Relaxed structures from a DFT study of La on Al's site in GaAl7N8 (Cm)

They can include metastable forms and reference structures, such as a clean host or a free molecule. Learned potentials proposed many of the starting structures, and made any amorphous part.

A periodic cell (Al27Ga4LaN32, charge -4), relaxed in r2SCAN:
64
Lattice="-5.0094 -6.2314 -5.3961 5.0094 -6.2314 5.3961 -5.0098 -6.2314 5.3975" pbc="T T T"
Al -5.015 -7.735 -2.703
N -4.33 -9.228 -1.927
Al -2.507 -9.306 -1.821
N -4.413 -6.189 -1.8
Al -2.511 -6.238 -1.676
Al -2.469 -3.088 -1.697
N -7.142 -8.915 -0.268
Al -4.958 -12.364 -0.059
N -1.941 -9.322 -0.04
Ga -5.138 -9.544 0.119
N -1.975 -6.252 0.11
Ga -0.049 -6.184 0.067
Al -0.014 -3.089 0.067
N -1.914 -3.035 0.099
Al -2.294 -10.958 0.948
La -7.305 -10.85 0.884
N 0.243 -10.842 0.894
Al -2.547 -7.828 0.9
N -4.368 -7.675 0.861
Al -2.508 -4.646 0.911
N 0.634 -1.541 0.923
N 0.549 -7.798 0.953
N 0.546 -4.609 1.026
N -3.992 -11.488 1.261
N -1.899 -13.905 2.613
Al -5.052 -7.958 2.556
N -1.893 -7.854 2.648
N -6.9 -13.948 2.699
Al -5.007 -13.932 2.665
Al -0.017 -10.868 2.73
Al -4.945 -10.814 2.7
Al -0.008 -7.783 2.716
N -1.97 -4.646 2.717
N -1.852 -10.853 2.826
Al -0.06 -4.604 2.927
N -6.789 -10.919 3.171
N -4.493 -15.555 3.518
Al -2.583 -15.456 3.46
N -4.398 -6.276 3.462
Al -2.508 -6.307 3.519
N 0.659 -6.251 3.536
Al 2.519 -6.23 3.544
Al -2.541 -12.418 3.6
N 0.644 -9.328 3.571
N -4.402 -12.479 3.689
N -4.357 -9.3 3.71
Al -2.497 -9.326 3.654
N -1.8 -6.614 5.178
Al -5.05 -15.514 5.345
Ga -4.991 -6.256 5.301
N 3.124 -6.263 5.276
Al -0.029 -12.453 5.39
N -1.927 -12.353 5.425
N -1.969 -9.415 5.448
Ga -0.031 -9.352 5.408
Al -2.576 -13.89 6.273
Al -2.577 -10.892 6.35
N 0.616 -10.934 6.291
Al -2.494 -7.852 6.295
N 0.588 -7.811 6.285
Al 2.44 -7.664 6.282
N -1.937 -14.035 8.065
N -1.893 -10.888 8.098
Al -0.002 -10.917 8.059

A periodic cell (Al27Ga4LaN32, charge -3, atomic moments summing to 0.5 μB), relaxed in r2SCAN:
64
Lattice="-5.0094 -6.2314 -5.3961 5.0094 -6.2314 5.3961 -5.0098 -6.2314 5.3975" pbc="T T T"
Al -5.006 -7.723 -2.731
N -4.311 -9.228 -1.969
Al -2.481 -9.307 -1.83
N -4.417 -6.196 -1.792
Al -2.515 -6.239 -1.69
Al -2.472 -3.089 -1.692
N -7.127 -8.873 -0.277
Al -4.955 -12.386 -0.058
Ga -5.136 -9.512 -0.114
N -1.948 -9.339 -0.036
Al -0.041 -9.292 -0.036
N -1.997 -6.271 0.104
Ga -0.06 -6.208 0.078
N -1.91 -3.05 0.096
Al -0.012 -3.09 0.054
La -7.245 -10.841 0.905
N 0.321 -10.832 0.902
Al -2.564 -7.851 0.902
N -4.415 -7.78 0.867
Al -2.509 -4.657 0.912
N 0.628 -1.538 0.898
Al -2.398 -10.94 0.959
N 0.55 -7.803 0.965
N 0.551 -4.616 0.999
N -4.163 -11.279 1.218
N -1.886 -13.918 2.607
Al -5.033 -7.886 2.62
Al -5.004 -13.954 2.673
N -6.892 -13.946 2.692
Al -0.026 -10.875 2.721
N -1.907 -7.853 2.651
Al -0.017 -7.789 2.725
N -1.967 -4.646 2.712
Al -4.916 -10.907 2.838
N -1.877 -10.879 2.806
Al -0.054 -4.617 2.874
N -6.759 -10.912 3.177
N -4.492 -15.563 3.529
Al -2.588 -15.46 3.46
N -4.401 -6.261 3.483
Al -2.503 -6.297 3.522
N 0.655 -6.246 3.539
Al -2.494 -12.457 3.642
Al -2.497 -9.335 3.645
N 0.639 -9.336 3.577
Al 2.514 -6.228 3.554
N -4.365 -12.517 3.7
N -4.369 -9.306 3.682
N -1.788 -6.582 5.18
N 3.078 -6.238 5.314
Al -0.02 -12.482 5.407
N -1.909 -12.346 5.445
N -1.966 -9.397 5.442
Ga -0.024 -9.346 5.416
Al -2.576 -13.877 6.289
Al -2.566 -10.881 6.348
N 0.618 -10.945 6.295
Al -2.496 -7.83 6.287
N 0.611 -7.783 6.296
Al 2.47 -7.703 6.278
N -1.921 -14.04 8.08
N -1.892 -10.893 8.099
Al -0.004 -10.913 8.061
Ga -0.003 -12.453 10.728

A periodic cell (Al27Ga4LaN32, charge -1, atomic moments summing to 0.6 μB), relaxed in r2SCAN:
64
Lattice="-5.0094 -6.2314 -5.3961 5.0094 -6.2314 5.3961 -5.0098 -6.2314 5.3975" pbc="T T T"
Al -4.999 -7.777 -2.708
N -4.38 -9.345 -1.885
Al -2.516 -9.322 -1.867
N -4.405 -6.201 -1.812
Al -2.48 -6.235 -1.716
Al -2.446 -3.105 -1.721
N -6.836 -9.069 -0.19
N -2.023 -9.246 -0.089
Ga -4.947 -9.335 -0.029
Al -0.154 -9.239 -0.041
Ga -0.007 -6.228 0.005
Al 0.001 -3.124 0.009
N -1.953 -6.241 0.074
N -1.89 -3.093 0.067
La -7.684 -10.904 0.915
N -4.366 -10.936 0.919
Al -2.274 -10.878 0.897
Al -2.544 -7.784 0.911
N 0.641 -7.823 0.905
N -4.403 -7.735 0.92
Al -2.491 -4.658 0.921
N 0.616 -4.652 0.912
N 0.632 -1.646 0.937
N -0.074 -10.748 0.977
N -1.873 -7.846 2.648
N -6.904 -13.979 2.674
Al -5.002 -14.007 2.687
N -1.876 -13.957 2.652
Al -4.917 -10.906 2.741
Al -5.01 -7.789 2.687
Al 0.025 -7.805 2.684
N -1.894 -4.663 2.716
Al 0.008 -4.672 2.691
N -2.024 -10.897 2.804
Al -0.159 -10.866 2.798
N -6.751 -10.917 3.041
Al -2.485 -15.504 3.521
Al -2.456 -6.292 3.541
N -4.364 -6.232 3.487
N 0.642 -6.23 3.537
N -4.411 -15.572 3.604
N -4.37 -12.502 3.586
Al -2.505 -12.477 3.631
N -4.404 -9.305 3.618
Al -2.531 -9.321 3.624
N 0.652 -9.348 3.57
Al 2.523 -6.227 3.556
N -1.711 -6.502 5.217
N 3.047 -6.263 5.333
N -1.883 -12.407 5.41
Al 0.01 -12.446 5.403
N -1.934 -9.386 5.402
Ga 0.008 -9.329 5.408
Al 0.11 -6.259 5.362
Ga -4.969 -6.242 5.381
Al -2.468 -13.958 6.273
Al -2.503 -10.9 6.303
N 0.633 -10.92 6.311
Al -2.484 -7.824 6.254
N 0.662 -7.774 6.334
Al 2.533 -7.76 6.291
N -1.893 -14.033 8.082
N -1.878 -10.891 8.084
Al 0.02 -10.899 8.087

A periodic cell (Al27Ga4LaN32, charge +1, atomic moments summing to 0.8 μB), relaxed in r2SCAN:
64
Lattice="-5.0094 -6.2314 -5.3961 5.0094 -6.2314 5.3961 -5.0098 -6.2314 5.3975" pbc="T T T"
Al -4.989 -7.755 -2.703
N -4.372 -9.326 -1.877
Al -2.492 -9.335 -1.834
N -4.409 -6.203 -1.796
Al -2.503 -6.228 -1.723
Al -2.477 -3.085 -1.728
N -6.869 -9.048 -0.146
Ga -4.942 -9.28 -0.035
N -1.982 -9.318 -0.037
Al -0.095 -9.284 -0.024
Ga 0.001 -6.22 0.008
N -1.941 -6.231 0.057
N -1.877 -3.089 0.057
La -7.474 -11.02 0.763
N -4.482 -10.943 0.905
Al -2.51 -10.884 0.901
N 0.263 -10.831 0.929
Al -2.515 -7.791 0.892
N 0.625 -7.821 0.909
N -4.385 -7.725 0.939
Al -2.482 -4.655 0.924
N 0.614 -4.628 0.926
N 0.641 -1.548 0.91
N -1.873 -7.858 2.639
N -6.905 -13.984 2.686
Al -4.999 -14.004 2.703
N -1.867 -13.967 2.666
N -1.973 -10.899 2.713
Al -5.005 -7.784 2.705
Al 0.021 -7.809 2.682
Al 0.011 -4.662 2.701
Al -4.953 -10.897 2.768
Al -0.088 -10.882 2.752
N -1.895 -4.664 2.751
N -6.815 -10.889 2.962
Al -2.513 -15.495 3.517
Al -2.473 -6.316 3.469
N 0.631 -6.234 3.536
N -4.413 -15.566 3.609
N -4.368 -12.478 3.58
Al -2.489 -12.458 3.612
N -4.396 -9.312 3.615
Al -2.513 -9.348 3.6
N 0.633 -9.347 3.569
N -4.365 -6.221 3.578
Al 2.511 -6.216 3.551
N -1.701 -6.656 5.162
Al 0.158 -6.321 5.34
N -1.883 -12.408 5.398
Al 0.014 -12.437 5.41
N -1.93 -9.42 5.383
Ga 0.015 -9.363 5.41
Al -4.994 -9.333 5.408
Ga 4.912 -6.251 5.37
N 2.98 -6.226 5.369
Al -2.5 -13.92 6.303
Al -2.506 -10.916 6.311
N 0.645 -10.932 6.336
Al -2.485 -7.92 6.297
N 0.655 -7.798 6.342
Al 2.521 -7.784 6.311
N -1.89 -14.015 8.096
N -1.876 -10.893 8.092
Al 0.021 -10.893 8.102

A periodic cell (Al27Ga4LaN32), relaxed in r2SCAN:
64
Lattice="-5.0094 -6.2314 -5.3961 5.0094 -6.2314 5.3961 -5.0098 -6.2314 5.3975" pbc="T T T"
Al -4.984 -7.864 -2.671
N -4.363 -9.403 -1.848
Al -2.479 -9.363 -1.816
Al -2.434 -6.299 -1.761
Al -2.402 -3.043 -1.754
N -4.272 -6.532 -1.625
N -1.955 -12.444 -0.008
N -1.893 -9.366 -0.002
N -6.935 -9.306 -0.036
Ga -5.009 -9.33 -0.032
N -1.928 -6.239 0.049
Ga -0.005 -6.232 0.046
Al 0 -3.109 0.048
Al -4.978 -6.307 0.061
N -1.876 -3.103 0.059
Al -7.422 -10.906 0.82
N -4.5 -10.931 0.89
Al -2.627 -10.901 0.865
Al -2.485 -7.813 0.917
N 0.617 -7.849 0.93
Al -2.501 -4.668 0.904
N 0.638 -4.639 0.926
N 0.615 -1.56 0.93
N -4.367 -7.818 0.968
N -6.89 -14.051 2.678
Al -5.022 -14.007 2.689
N -1.881 -13.991 2.709
N -6.978 -10.904 2.704
Al -4.999 -10.907 2.712
N -2.327 -10.896 2.699
La 0.005 -10.882 2.697
Al -5.02 -7.788 2.693
N -1.879 -7.822 2.712
Al 0.025 -7.706 2.722
N -1.9 -4.666 2.698
Al -0.003 -4.669 2.689
N -4.401 -15.553 3.511
N -4.365 -6.248 3.485
Al -2.509 -15.565 3.573
N -4.481 -12.488 3.604
Al -2.607 -12.49 3.619
N -4.52 -9.316 3.641
Al -2.638 -9.314 3.615
Al -2.483 -6.237 3.578
N 0.606 -6.167 3.589
Al 2.5 -6.214 3.577
N 0.781 -9.023 3.745
Al -4.983 -15.558 5.291
Ga -5.002 -6.247 5.3
N -1.891 -12.464 5.384
N -1.956 -9.347 5.379
N -1.877 -6.269 5.364
Al 0.003 -6.236 5.373
Ga 0.009 -9.278 5.457
N -4.245 -17.103 5.949
Al -2.497 -14.02 6.297
Al -2.48 -10.91 6.295
N 0.612 -10.937 6.28
Al -2.5 -7.781 6.296
Al 2.516 -7.768 6.314
N 0.633 -7.699 6.356
N -1.876 -13.977 8.074
N -1.871 -10.909 8.083
Al 0.02 -10.906 8.07

A periodic cell (Al27Ga4LaN32, charge +2), relaxed in r2SCAN:
64
Lattice="-5.0094 -6.2314 -5.3961 5.0094 -6.2314 5.3961 -5.0098 -6.2314 5.3975" pbc="T T T"
Al -5.018 -7.952 -2.7
N -4.357 -9.428 -1.818
Al -2.466 -9.369 -1.824
Al -2.41 -3.041 -1.779
Al -2.34 -6.337 -1.749
N -4.224 -6.692 -1.55
N -1.961 -12.431 -0.013
N -6.945 -9.309 -0.028
Ga -5.012 -9.346 -0.008
N -1.903 -9.335 -0.018
N -1.916 -6.234 0.047
Ga 0.018 -6.202 0.027
N -1.894 -3.094 0.026
Al -0.002 -3.1 0.026
Al -5.013 -6.33 0.142
Al -7.442 -10.887 0.837
Al -2.589 -10.874 0.844
N -4.471 -10.939 0.915
Al -2.491 -7.805 0.918
N 0.617 -7.808 0.909
Al -2.496 -4.658 0.897
N 0.628 -4.62 0.922
N 0.608 -1.546 0.94
N -4.373 -7.834 0.993
N -6.867 -14.059 2.666
Al -4.993 -14.02 2.66
N -1.885 -13.985 2.701
N -7.016 -10.922 2.717
Al -5.033 -10.883 2.7
N -2.173 -10.848 2.673
Al -5.017 -7.78 2.725
N -1.9 -7.781 2.704
Al -0.018 -7.691 2.671
Al -0.011 -4.687 2.682
N -1.902 -4.65 2.687
La 0.113 -11.1 2.834
N -4.4 -15.553 3.532
N -4.374 -6.216 3.523
Al -2.512 -15.566 3.577
N -4.465 -12.451 3.56
Al -2.587 -12.48 3.608
N -4.493 -9.328 3.627
Al -2.603 -9.282 3.602
N 0.698 -9.087 3.638
Al -2.487 -6.211 3.581
N 0.602 -6.189 3.589
Al 2.499 -6.204 3.571
Al -5.015 -15.508 5.307
N -1.891 -12.45 5.37
N -1.966 -9.332 5.373
Ga -0.029 -9.293 5.442
N -1.901 -6.235 5.376
Al -0.007 -6.227 5.371
N -4.326 -17.045 6.07
Al -2.504 -14.011 6.294
Al -2.493 -10.89 6.291
N 0.612 -10.941 6.254
Al -2.501 -7.769 6.291
Al 2.518 -7.76 6.291
N 0.635 -7.724 6.304
N -1.883 -13.978 8.076
N -1.872 -10.908 8.069
Al 0.016 -10.89 8.07
Ga -0.023 -12.465 10.719

A periodic cell (Al27Ga4LaN32, charge -2), relaxed in r2SCAN:
64
Lattice="-5.0094 -6.2314 -5.3961 5.0094 -6.2314 5.3961 -5.0098 -6.2314 5.3975" pbc="T T T"
Al -5.017 -7.712 -2.82
N -4.397 -9.324 -1.887
Al -2.517 -9.339 -1.839
Al -2.441 -6.283 -1.763
Al -2.387 -3.022 -1.758
N -4.263 -6.496 -1.605
Ga -4.988 -9.278 -0.064
N -1.904 -9.359 -0.009
N -6.895 -9.279 -0.049
Ga -0.012 -6.237 0.031
Al 0.017 -3.16 0.019
Al -4.982 -6.288 0.062
N -1.933 -6.237 0.052
N -1.867 -3.115 0.062
Ga -0.101 -12.486 0.307
Al -7.36 -10.881 0.828
Al -2.634 -10.929 0.84
N -4.521 -10.896 0.868
Al -2.496 -7.807 0.924
N 0.606 -7.825 0.927
Al -2.511 -4.671 0.92
N 0.632 -4.678 0.908
N 0.786 -1.802 0.9
N -4.367 -7.782 0.998
N -6.871 -14.034 2.693
Al -5.016 -14.009 2.693
N -1.948 -14.033 2.708
N -6.944 -10.895 2.721
Al -4.973 -10.901 2.691
N -2.357 -10.89 2.678
La 0.019 -10.85 2.662
N -1.906 -7.809 2.721
Al -5.02 -7.745 2.744
Al 0 -7.684 2.717
N -1.932 -4.672 2.71
Al -0.032 -4.611 2.668
N -4.425 -15.551 3.521
Al 2.437 -6.211 3.511
N 0.545 -6.126 3.517
Al -2.53 -15.575 3.588
N -4.472 -12.485 3.594
Al -2.589 -12.493 3.585
N -4.522 -9.323 3.615
Al -2.637 -9.321 3.607
N -4.425 -6.239 3.635
Al -2.538 -6.228 3.641
N 0.825 -8.938 3.769
Al -4.983 -15.536 5.295
N -1.889 -9.383 5.337
Al 0.065 -6.23 5.341
N 2.793 -6.234 5.284
N -1.898 -12.46 5.369
Ga 0.046 -9.295 5.447
N -1.831 -6.268 5.383
N -4.131 -16.96 5.966
Al -2.5 -14.024 6.28
Al -2.488 -10.898 6.272
N 0.611 -10.944 6.328
Al -2.423 -7.822 6.28
Al 2.493 -7.756 6.298
N 0.603 -7.713 6.366
N -1.874 -13.967 8.041
N -1.896 -10.89 8.06
Al 0.001 -10.93 8.135

A periodic cell (Al27Ga4LaN32, charge -2, atomic moments summing to 0.9 μB), relaxed in r2SCAN:
64
Lattice="-5.0094 -6.2314 -5.3961 5.0094 -6.2314 5.3961 -5.0098 -6.2314 5.3975" pbc="T T T"
Al -5.017 -7.769 -2.73
N -4.394 -9.365 -1.877
Al -2.511 -9.343 -1.827
Al -2.499 -6.283 -1.846
Al -2.405 -3.014 -1.747
N -4.311 -6.548 -1.537
N -6.926 -9.319 -0.021
Ga -5.008 -9.305 -0.042
N -1.922 -9.348 -0.014
N -1.948 -6.23 0.013
Ga -0.025 -6.233 0.024
Al -0.001 -3.149 0.016
Ga -0.037 -12.473 0.098
Al -5.013 -6.296 0.102
N -1.881 -3.111 0.059
Al -7.449 -10.962 0.86
N -4.476 -10.918 0.877
Al -2.596 -10.91 0.874
Al -2.506 -7.793 0.904
N 0.606 -7.832 0.927
Al -2.519 -4.673 0.897
N 0.627 -4.658 0.913
N 0.644 -1.697 0.899
N -4.378 -7.802 1.01
La 0.146 -10.932 2.63
N -6.865 -14.058 2.696
Al -5.013 -13.991 2.68
N -1.93 -14.025 2.713
Al -4.976 -10.882 2.699
N -2.25 -10.892 2.694
N -6.914 -10.838 2.74
Al -5.014 -7.776 2.741
N -1.895 -7.797 2.699
Al 0.005 -7.699 2.72
N -1.925 -4.669 2.692
Al -0.026 -4.64 2.671
N -4.415 -15.527 3.503
N 0.59 -6.139 3.544
Al -2.527 -15.58 3.596
N -4.453 -12.47 3.59
Al -2.565 -12.477 3.599
N -4.474 -9.32 3.633
Al -2.585 -9.32 3.609
N -4.4 -6.243 3.567
Al -2.513 -6.23 3.597
Al 2.478 -6.209 3.551
N 0.789 -8.974 3.763
Al -5.018 -15.51 5.271
N -1.831 -6.268 5.337
Al 0.037 -6.228 5.345
N 2.958 -6.228 5.343
N -1.918 -12.459 5.399
N -1.951 -9.33 5.389
Ga -0.005 -9.278 5.45
N -4.222 -16.997 5.864
Al -2.503 -14.032 6.296
Al -2.491 -10.889 6.294
N 0.599 -10.934 6.319
Al 2.502 -7.769 6.31
Al -2.519 -7.725 6.326
N 0.624 -7.693 6.353
N -1.873 -13.965 8.067
N -1.887 -10.894 8.084
Al 0.009 -10.905 8.119

A periodic cell (Al27Ga4LaN32, charge -4), relaxed in r2SCAN:
64
Lattice="-5.0094 -6.2314 -5.3961 5.0094 -6.2314 5.3961 -5.0098 -6.2314 5.3975" pbc="T T T"
Al -5.066 -7.808 -2.661
N -4.377 -9.38 -1.901
Al -2.501 -9.358 -1.832
Al -2.22 -3.053 -1.762
Al -2.459 -6.27 -1.732
N -4.314 -6.497 -1.598
N -6.807 -9.229 -0.059
Ga -0.097 -12.151 0.037
Ga -4.913 -9.29 -0.036
N -1.934 -9.332 -0.019
Ga -0.035 -6.267 0.016
N -1.943 -6.256 0.063
Al -5.013 -6.238 0.078
N -1.767 -3.139 0.081
Al -2.493 -11.026 0.814
Al -7.135 -10.877 0.851
N -4.513 -10.906 0.87
N 0.603 -7.86 0.885
Al -2.494 -7.813 0.943
Al -2.467 -4.669 0.925
N 0.525 -4.724 0.943
N -4.351 -7.761 0.973
N 0.487 -1.326 1.001
La 0.034 -10.848 2.607
Al -5.088 -14.074 2.661
N -6.947 -14.021 2.72
N -1.964 -14.035 2.709
Al -4.851 -10.912 2.706
N -2.411 -10.933 2.7
N -1.878 -7.84 2.73
Al -4.965 -7.746 2.719
Al 0.036 -7.745 2.689
N -1.939 -4.661 2.745
Al -0.074 -4.657 2.674
N -6.839 -10.945 2.753
N -4.447 -15.576 3.542
Al 2.396 -6.27 3.518
N 0.508 -6.17 3.453
Al -2.552 -15.588 3.633
N -4.48 -12.557 3.577
Al -2.614 -12.512 3.613
N -4.53 -9.298 3.589
N 1.014 -8.983 3.597
N -4.348 -6.232 3.582
Al -2.542 -9.367 3.724
Al -2.458 -6.245 3.664
Ga -0.117 -9.493 5.185
Al -4.982 -15.632 5.315
N 2.326 -6.402 5.315
Al 0.261 -6.342 5.35
N -1.945 -12.448 5.403
N -1.741 -6.285 5.391
Al -4.768 -9.255 5.476
N -2.715 -9.251 5.558
N -3.877 -16.922 5.985
Al -2.498 -14.038 6.297
Al -2.592 -10.899 6.317
N 0.468 -7.965 6.337
Al 2.372 -7.924 6.289
N 0.684 -10.998 6.369
Al -2.615 -7.642 6.352
N -1.803 -13.94 8.028
N -1.896 -10.925 8.09
Al 0.02 -10.936 8.098

A periodic cell (Al27Ga4LaN32, charge -3, atomic moments summing to 0.4 μB), relaxed in r2SCAN:
64
Lattice="-5.0094 -6.2314 -5.3961 5.0094 -6.2314 5.3961 -5.0098 -6.2314 5.3975" pbc="T T T"
Al -4.996 -7.856 -2.693
N -4.381 -9.419 -1.895
Al -2.509 -9.362 -1.84
Al -2.442 -6.305 -1.734
Al -2.398 -3.035 -1.747
N -4.272 -6.579 -1.582
N -6.816 -9.227 -0.063
Al 0.002 -9.365 0.043
Ga -4.916 -9.278 -0.042
N -1.98 -9.324 -0.05
Ga 0.006 -6.195 0.033
Ga -0.062 -12.247 0.051
Al -4.993 -6.289 0.068
N -1.926 -6.22 0.071
N -1.873 -3.094 0.069
Al 0.012 -3.02 0.051
Al -2.512 -10.973 0.832
Al -7.135 -10.885 0.832
N -4.547 -10.877 0.914
Al -2.513 -7.804 0.926
N 0.674 -7.77 0.854
Al -2.521 -4.653 0.922
N 0.619 -4.578 0.885
N 0.679 -1.528 0.948
N -4.377 -7.758 1.017
La 0.102 -10.931 2.567
Al -0.056 -7.827 2.611
Al -0.065 -4.659 2.634
N -6.909 -14.041 2.697
Al -5.056 -14.046 2.747
N -1.909 -13.996 2.695
Al -4.933 -10.884 2.728
N -2.316 -10.9 2.707
N -1.963 -7.785 2.715
N -1.951 -4.628 2.706
N -6.909 -10.912 2.776
Al -5.007 -7.739 2.753
N 0.465 -6.21 3.375
Al 2.348 -6.246 3.478
N -4.446 -15.567 3.597
Al -2.546 -15.556 3.624
N -4.47 -12.493 3.59
Al -2.589 -12.475 3.603
Al -2.61 -9.318 3.588
N -4.37 -6.214 3.578
Al -2.47 -6.208 3.642
N -4.499 -9.286 3.657
N 0.786 -9.043 3.741
Al 0.269 -6.287 5.319
N 2.263 -6.31 5.275
N -1.89 -12.427 5.376
N -1.975 -9.338 5.368
Ga -0.027 -9.328 5.428
N -1.718 -6.282 5.359
N -3.888 -16.986 5.971
Al -2.469 -14.006 6.271
N 0.601 -10.951 6.319
Al -2.504 -10.884 6.278
Al 2.409 -7.795 6.312
Al -2.446 -7.734 6.284
N 0.535 -7.843 6.438
N -1.869 -13.983 8.055
N -1.902 -10.917 8.065
Al 0.001 -10.91 8.129

A periodic cell (Al27Ga4LaN32, charge -1, atomic moments summing to 0.5 μB), relaxed in r2SCAN:
64
Lattice="-5.0094 -6.2314 -5.3961 5.0094 -6.2314 5.3961 -5.0098 -6.2314 5.3975" pbc="T T T"
Al -5.009 -7.758 -2.744
N -4.388 -9.344 -1.881
Al -2.504 -9.342 -1.828
Al -2.441 -6.285 -1.76
Al -2.398 -3.033 -1.757
N -4.263 -6.498 -1.604
Ga -5.002 -9.292 -0.056
N -1.903 -9.358 -0.006
N -6.92 -9.29 -0.039
Ga -0.01 -6.233 0.041
Al 0.004 -3.139 0.026
Ga -0.032 -12.478 0.086
Al -4.981 -6.29 0.063
N -1.93 -6.233 0.053
N -1.875 -3.113 0.06
Al -7.403 -10.89 0.823
N -4.514 -10.912 0.86
Al -2.639 -10.909 0.852
Al -2.494 -7.805 0.922
N 0.613 -7.833 0.932
Al -2.509 -4.667 0.917
N 0.637 -4.656 0.918
N 0.686 -1.674 0.894
N -4.371 -7.793 0.988
N -6.885 -14.036 2.679
Al -5.023 -14.006 2.683
N -1.926 -14.016 2.707
N -6.956 -10.897 2.707
Al -4.976 -10.899 2.692
N -2.35 -10.891 2.684
La 0.001 -10.852 2.689
Al -5.021 -7.766 2.723
N -1.892 -7.807 2.717
Al 0.018 -7.697 2.727
N -1.916 -4.669 2.708
Al -0.016 -4.634 2.68
N -4.419 -15.544 3.518
Al -2.524 -15.57 3.581
N -4.485 -12.486 3.599
Al -2.605 -12.489 3.596
N -4.518 -9.319 3.626
Al -2.633 -9.316 3.607
N -4.402 -6.242 3.573
Al -2.514 -6.231 3.607
Al 2.477 -6.211 3.554
N 0.584 -6.141 3.56
N 0.805 -8.983 3.761
Al -4.987 -15.54 5.294
N 2.971 -6.219 5.346
N -1.898 -12.456 5.373
N -1.926 -9.363 5.36
Ga 0.028 -9.287 5.449
N -1.867 -6.267 5.376
Al 0.012 -6.232 5.353
N -4.2 -17.034 5.948
Al -2.497 -14.014 6.29
Al -2.482 -10.902 6.287
N 0.609 -10.937 6.316
Al -2.472 -7.805 6.285
Al 2.504 -7.765 6.304
N 0.619 -7.696 6.353
N -1.876 -13.969 8.06
N -1.887 -10.895 8.078
Al 0.008 -10.913 8.11

A periodic cell (Al27Ga4LaN32, charge +1, atomic moments summing to 0.8 μB), relaxed in r2SCAN:
64
Lattice="-5.0094 -6.2314 -5.3961 5.0094 -6.2314 5.3961 -5.0098 -6.2314 5.3975" pbc="T T T"
Al -5.008 -7.927 -2.697
N -4.359 -9.421 -1.838
Al -2.471 -9.371 -1.825
Al -2.366 -6.324 -1.757
Al -2.396 -3.039 -1.773
N -4.235 -6.657 -1.568
N -1.955 -12.439 -0.016
N -1.898 -9.35 -0.017
N -6.938 -9.309 -0.034
Ga -5.008 -9.345 -0.023
N -1.924 -6.239 0.047
Ga 0.006 -6.22 0.031
N -1.885 -3.098 0.037
Al 0.002 -3.104 0.029
Al -5.004 -6.323 0.118
Al -7.437 -10.895 0.825
N -4.478 -10.937 0.9
Al -2.596 -10.888 0.861
Al -2.485 -7.814 0.918
N 0.618 -7.826 0.915
Al -2.497 -4.663 0.897
N 0.632 -4.63 0.918
N 0.612 -1.553 0.931
N -4.367 -7.829 0.977
N -6.877 -14.059 2.667
Al -5.005 -14.019 2.67
N -1.885 -13.99 2.702
N -6.996 -10.916 2.709
Al -5.01 -10.897 2.701
N -2.223 -10.88 2.685
Al -5.012 -7.783 2.708
N -1.889 -7.8 2.707
Al 0.002 -7.696 2.689
N -1.9 -4.658 2.688
Al -0.006 -4.681 2.681
La 0.092 -11.002 2.796
N -4.4 -15.555 3.523
N -4.368 -6.23 3.504
Al -2.511 -15.567 3.574
N -4.475 -12.474 3.576
Al -2.6 -12.478 3.603
N -4.501 -9.324 3.628
Al -2.61 -9.309 3.598
Al -2.483 -6.224 3.577
N 0.606 -6.179 3.584
Al 2.502 -6.209 3.57
N 0.746 -9.043 3.69
Al -5 -15.537 5.305
N -1.893 -12.457 5.37
N -1.959 -9.339 5.372
Ga -0.013 -9.281 5.448
N -1.888 -6.249 5.37
Al 0.002 -6.229 5.367
N -4.29 -17.072 6.026
Al -2.5 -14.017 6.292
Al -2.488 -10.9 6.288
N 0.612 -10.938 6.259
Al -2.5 -7.775 6.288
Al 2.518 -7.763 6.298
N 0.635 -7.712 6.325
N -1.874 -13.977 8.07
N -1.869 -10.91 8.069
Al 0.02 -10.898 8.067
Ga -0.007 -12.464 10.709

A periodic cell (Al27Ga4LaN32, charge -1, atomic moments summing to 0.5 μB), relaxed in r2SCAN:
64
Lattice="-5.0094 -6.2314 -5.3961 5.0094 -6.2314 5.3961 -5.0098 -6.2314 5.3975" pbc="T T T"
Al -5.095 -7.838 -2.691
Al -7.507 -9.339 -1.774
N -4.374 -9.348 -1.837
N -4.907 -6.239 -1.765
Al -2.424 -3.053 -1.823
Al -2.449 -9.28 -1.744
La -2.551 -6.214 -1.729
Ga -9.967 -12.464 0.023
N -6.879 -12.461 0.009
N -6.921 -9.285 -0.022
Ga -4.97 -9.324 0.003
N -1.865 -3.138 0.002
N -1.806 -9.412 0.057
N -1.75 -6.2 0.398
Al -7.429 -10.852 0.87
N -4.333 -10.94 0.877
Al -2.468 -10.927 0.888
Al -2.449 -7.83 0.918
N 0.688 -10.899 0.971
N 0.672 -7.864 0.962
N -4.376 -7.739 0.955
Al -2.45 -4.639 1.028
N 0.665 -4.602 0.965
N 0.657 -1.586 0.961
N -6.709 -14.253 2.506
N -6.695 -10.612 2.53
Al -4.897 -14.058 2.674
N -1.965 -14.069 2.664
Al -4.884 -10.851 2.674
N -1.966 -10.87 2.68
Al -0.088 -10.877 2.694
Al -4.975 -7.773 2.736
N -1.868 -7.821 2.746
Al 0.023 -7.806 2.718
Al 0.028 -4.676 2.726
N -1.863 -4.641 2.796
N -4.365 -15.601 3.637
N -4.361 -12.457 3.568
Al -2.368 -12.466 3.622
N 0.674 -9.377 3.559
N -4.365 -9.309 3.639
Al -2.496 -9.345 3.602
N -4.34 -6.22 3.581
Al -2.448 -6.239 3.601
N 0.616 -6.243 3.6
Al 2.522 -6.202 3.618
Al -4.946 -15.605 5.431
N -1.912 -9.396 5.359
Ga 0.031 -9.362 5.397
Al -4.966 -9.346 5.421
N 3.112 -6.251 5.406
Al 0.034 -6.235 5.398
Ga -4.888 -12.462 5.467
Al -0.11 -12.469 5.482
N -1.981 -12.449 5.497
N 0.647 -10.951 6.337
Al -2.44 -7.836 6.255
N 0.675 -7.763 6.272
Al 2.534 -7.806 6.268
Al -2.475 -14.025 6.359
Al -2.48 -10.871 6.374
N -1.857 -13.948 8.135
Al 0.016 -10.897 8.134
N -1.873 -10.901 8.156
